Relaxed point defects in Y4LiAlSi2 (C2/m)

Each is one defect in a periodic cell, named by the atoms that it adds and removes. Nearby atoms may have rearranged, and its site needn't be the most stable one. Unless it was free, the lattice is the bulk crystal's, which may come from another functional.

One Li vacancy (Al8Li7Si16Y32), relaxed in r2SCAN:
63
Lattice="-7.9132 0 11.2562 -12.6084 -7.5147 5.0563 12.6084 -7.5147 -5.0563" pbc="T T T"
Al 9.186 -7.528 -3.532
Y 5.424 -9.634 -1.33
Al 7.686 -7.515 -1.306
Y 5.468 -5.379 -1.347
Si 2.742 -4.619 -1.055
Si 2.684 -10.402 -1.032
Y 0.025 -5.12 0.037
Y 0.004 -9.932 0.327
Y -2.328 -7.487 1.042
Si 1.641 -12.222 1.356
Si 1.578 -2.892 1.378
Y -1.178 -2.121 1.644
Y -1.153 -12.911 1.681
Y 6.341 -7.52 1.677
Al 1 -7.435 1.928
Y 3.127 -9.702 2.018
Y 3.195 -5.323 1.996
Li -4.337 -2.627 2.461
Li -4.192 -12.381 2.639
Li 0.185 -4.788 2.957
Y -2.758 -9.702 3.896
Y -2.826 -5.323 3.918
Al -0.631 -7.435 3.986
Si -5.533 -10.408 4.237
Y -5.972 -7.52 4.237
Si -5.577 -4.61 4.205
Si -1.209 -2.892 4.536
Si -1.272 -12.222 4.558
Y 2.698 -7.487 4.872
Y -8.255 -9.932 5.398
Y -8.259 -5.119 5.353
Y -3.981 -12.634 5.617
Y 0.366 -9.932 5.587
Y -3.984 -2.417 5.572
Y 0.344 -5.12 5.877
Y -10.536 -7.545 6.426
Si -6.706 -2.894 6.734
Si -6.662 -12.124 6.765
Si -2.315 -10.402 6.946
Y -1.901 -7.533 6.935
Si -2.372 -4.619 6.969
Y -5.055 -9.634 7.244
Al -7.317 -7.515 7.22
Y -5.098 -5.379 7.261
Li -8.047 -4.867 8.331
Li -7.902 -10.142 8.509
Li -3.772 -12.375 8.585
Li -3.772 -2.671 8.585
Y -11.061 -9.636 9.326
Y -11.086 -5.396 9.289
Al -8.817 -7.528 9.446
Y -14.311 -7.545 9.6
Y -6.755 -12.893 9.682
Y -6.736 -2.14 9.655
Si -9.489 -12.077 10.002
Si -9.455 -2.929 9.957
Y -5.643 -7.533 10.235
Si -10.663 -4.562 12.225
Si -10.698 -10.443 12.27
Al -15.649 -7.526 12.527
Y -13.397 -5.379 12.544
Y -13.417 -9.655 12.571
Al -17.111 -7.526 14.756

One Y vacancy (Al8Li8Si16Y31, net moment 0.2 μB), relaxed in r2SCAN:
63
Lattice="-7.9132 0 11.2562 -12.6084 -7.5147 5.0563 12.6084 -7.5147 -5.0563" pbc="T T T"
Al 9.184 -7.525 -3.507
Al 7.707 -7.528 -1.282
Y 5.458 -5.391 -1.337
Y 5.417 -9.627 -1.24
Si 2.71 -4.617 -1.052
Si 2.675 -10.507 -0.834
Y -0.014 -5.057 0.032
Y -2.185 -7.564 0.98
Si 1.616 -11.969 1.101
Si 1.538 -2.861 1.362
Y -1.151 -12.84 1.476
Y -1.204 -2.135 1.629
Y 6.421 -7.532 1.662
Al 0.901 -7.442 1.888
Y 3.183 -5.383 1.906
Y 3.163 -9.607 1.993
Li -0.119 -10.064 2.496
Li -4.35 -2.653 2.546
Li -4.102 -12.38 2.682
Li 0.273 -4.803 3
Y -2.806 -5.339 3.911
Y -2.873 -9.64 4.02
Al -0.639 -7.507 4.031
Si -5.559 -4.621 4.198
Si -5.603 -10.428 4.33
Y -6.018 -7.532 4.293
Si -1.243 -12.142 4.394
Si -1.154 -2.877 4.516
Y 2.62 -7.537 4.839
Y -8.222 -5.107 5.42
Y -3.905 -12.625 5.642
Y -8.311 -9.936 5.576
Y -3.925 -2.433 5.595
Y 0.311 -9.95 5.752
Y 0.329 -5.11 5.903
Y -10.607 -7.473 6.333
Si -6.651 -12.196 6.627
Si -6.669 -2.875 6.77
Y -1.947 -7.534 7.005
Si -2.358 -4.617 7.006
Si -2.384 -10.402 7.072
Al -7.3 -7.452 7.21
Y -5.075 -5.367 7.273
Y -5.191 -9.722 7.413
Li -7.921 -4.781 8.383
Li -3.634 -12.401 8.664
Li -3.692 -2.64 8.679
Y -11.064 -5.292 9.161
Y -10.944 -9.687 9.276
Al -8.839 -7.409 9.318
Y -6.811 -12.821 9.519
Y -14.24 -7.506 9.519
Y -6.736 -2.102 9.655
Si -9.607 -12.228 9.854
Si -9.479 -2.881 9.918
Y -5.77 -7.539 10.263
Li -7.989 -10.073 10.934
Si -10.67 -4.612 12.22
Si -10.614 -10.391 12.289
Al -15.597 -7.531 12.522
Y -13.369 -5.408 12.513
Y -13.358 -9.642 12.579
Al -17.108 -7.492 14.752

One Al vacancy (Al7Li8Si16Y32, net moment 1.5 μB), relaxed in r2SCAN:
63
Lattice="-7.9132 0 11.2562 -12.6084 -7.5147 5.0563 12.6084 -7.5147 -5.0563" pbc="T T T"
Al 9.23 -7.515 -3.545
Y 5.468 -9.671 -1.299
Al 7.738 -7.515 -1.306
Y 5.468 -5.358 -1.299
Si 2.705 -10.57 -0.911
Y 2.482 -7.515 -0.922
Si 2.705 -4.46 -0.911
Si 1.651 -11.971 1.113
Si 1.651 -3.059 1.113
Y -2.418 -7.515 1.238
Y -1.111 -12.871 1.503
Y -1.111 -2.159 1.503
Y 6.376 -7.515 1.569
Al 0.871 -7.515 1.818
Y 3.227 -9.551 1.898
Y 3.227 -5.479 1.898
Li -4.124 -12.422 2.63
Li -4.124 -2.607 2.63
Li 0.16 -10.188 2.821
Li 0.16 -4.842 2.821
Y -2.803 -9.668 4
Y -5.837 -7.515 4.031
Y -2.803 -5.362 4
Al -0.583 -7.515 4.061
Si -5.562 -10.395 4.279
Si -5.562 -4.635 4.279
Si -1.153 -12.151 4.417
Si -1.153 -2.878 4.417
Y 2.678 -7.515 4.835
Y -8.211 -9.745 5.446
Y -8.211 -5.284 5.446
Y -3.9 -12.585 5.623
Y -3.9 -2.444 5.623
Y 0.346 -9.962 5.838
Y 0.346 -5.067 5.838
Y -10.731 -7.515 6.178
Si -6.637 -12.082 6.689
Si -6.637 -2.948 6.689
Si -2.401 -10.394 7.044
Y -1.942 -7.515 7.045
Si -2.401 -4.635 7.044
Y -5.172 -9.576 7.363
Y -5.172 -5.453 7.363
Al -8.07 -7.515 8.241
Li -8.085 -10.49 8.256
Li -8.085 -4.54 8.256
Li -3.715 -12.357 8.638
Li -3.715 -2.673 8.638
Y -10.993 -9.572 9.155
Y -10.993 -5.457 9.155
Y -14.219 -7.515 9.471
Y -6.783 -12.99 9.56
Y -6.783 -2.04 9.56
Si -9.527 -12.081 9.825
Si -9.527 -2.948 9.825
Y -7.958 -9.74 11.067
Y -7.958 -5.289 11.067
Si -10.604 -10.399 12.246
Si -10.604 -4.631 12.246
Y -13.36 -9.665 12.522
Al -15.581 -7.515 12.455
Y -13.36 -5.364 12.522
Al -17.038 -7.515 14.694

One Si vacancy (Al8Li8Si15Y32, net moment 0.8 μB), relaxed in r2SCAN:
63
Lattice="-7.9132 0 11.2562 -12.6084 -7.5147 5.0563 12.6084 -7.5147 -5.0563" pbc="T T T"
Al 9.208 -7.492 -3.463
Y 5.446 -9.631 -1.421
Al 7.679 -7.518 -1.265
Y 5.375 -5.441 -1.247
Y 0.039 -9.948 0.088
Y -2.26 -7.508 1.092
Si -2.681 -4.631 1.162
Si 1.598 -2.974 1.311
Si 1.626 -12.154 1.469
Y 6.292 -7.518 1.646
Y -1.12 -2.1 1.565
Y -1.167 -12.88 1.75
Y 3.207 -9.6 1.844
Al 0.933 -7.495 1.851
Y 3.141 -5.383 2.104
Li -4.404 -12.366 2.557
Li -0.058 -4.86 2.84
Li -3.953 -2.65 2.817
Li 0.36 -10.173 3.072
Y -2.808 -9.679 3.907
Al -0.584 -7.536 4.066
Y -2.861 -5.408 4.098
Si -5.608 -10.412 4.153
Y -6.002 -7.519 4.243
Si -5.573 -4.558 4.377
Si -1.277 -2.875 4.474
Si -1.223 -12.097 4.667
Y 2.652 -7.532 4.869
Y -8.343 -5.123 5.246
Y -8.274 -9.942 5.422
Y -4.017 -12.613 5.551
Y 0.316 -5.111 5.839
Y -3.945 -2.394 5.76
Y 0.4 -9.918 5.997
Y -10.567 -7.527 6.436
Si -6.711 -2.993 6.616
Si -6.709 -12.142 6.794
Si -2.378 -10.439 6.893
Y -1.936 -7.502 7.01
Si -2.349 -4.604 7.119
Y -5.085 -9.599 7.16
Al -7.358 -7.506 7.187
Y -5.106 -5.423 7.285
Li -8.335 -4.876 8.157
Li -7.912 -10.181 8.413
Li -3.952 -12.349 8.472
Li -3.38 -2.539 8.692
Y -11.099 -9.67 9.263
Al -8.837 -7.542 9.414
Y -11.121 -5.431 9.435
Y -14.301 -7.51 9.597
Y -6.692 -2.257 9.559
Y -6.808 -12.966 9.71
Si -9.501 -2.898 9.837
Si -9.514 -12.108 10.047
Si -5.23 -10.442 10.076
Y -5.623 -7.615 10.169
Y -7.896 -5.118 11.184
Si -10.636 -10.455 12.225
Y -13.323 -9.578 12.484
Al -15.627 -7.461 12.549
Y -13.395 -5.335 12.693
Al -17.163 -7.6 14.734
